Relaxed crystal structures

Hf3Zr5N2 (Ibam), relaxed in r2SCAN:
{"group": "Ibam", "cell": {"a": 8.707, "b": 13.241, "c": 6.514}, "sites": [["Hf", "4a", 0, 0, 0.25], ["Hf", "8j", 0.2442, 0.3754, 0], ["Zr", "4b", 0.5, 0, 0.25], ["Zr", "8g", 0, 0.2407, 0.25], ["Zr", "8j", 0.2437, 0.6243, 0], ["N", "8j", 0.0032, 0.882, 0]]}

Lu2Hf3N6 (C2/m), relaxed in r2SCAN:
{"group": "C2/m", "cell": {"a": 5.618, "b": 9.679, "c": 5.692, "beta": 109.2}, "sites": [["Lu", "4g", 0, 0.169, 0], ["Hf", "2c", 0, 0, 0.5], ["Hf", "4h", 0, 0.6629, 0.5], ["N", "4i", 0.2423, 0, 0.282], ["N", "8j", 0.2693, 0.3231, 0.2752]]}
